Relaxed crystal structures

Y2MnS4 (Cmc21), relaxed in r2SCAN+rVV10:
{"group": "Cmc2_1", "cell": {"a": 3.776, "b": 12.487, "c": 12.645}, "sites": [["Y", "4a", 0, 0.3827, 0.268], ["Mn", "4a", 0, 0.1457, 0.0783], ["Y", "4a", 0, 0.1188, 0.4419], ["S", "4a", 0, 0.0381, 0.2446], ["S", "4a", 0, 0.5243, -0.0097], ["S", "4a", 0, 0.2197, 0.6336], ["S", "4a", 0, 0.2311, 0.8934]]}

MnTh2S5 (C2/c), relaxed in r2SCAN+rVV10:
{"group": "C2/c", "cell": {"a": 15.067, "b": 6.465, "c": 7.208, "beta": 95.96}, "sites": [["Th", "8f", 0.104, 0.2739, 0.073], ["Mn", "4d", 0.25, 0.25, 0.5], ["S", "8f", 0.0884, 0.1264, 0.4296], ["S", "8f", 0.2206, 0.5761, 0.3116], ["S", "4e", 0, 0.5719, 0.25]]}
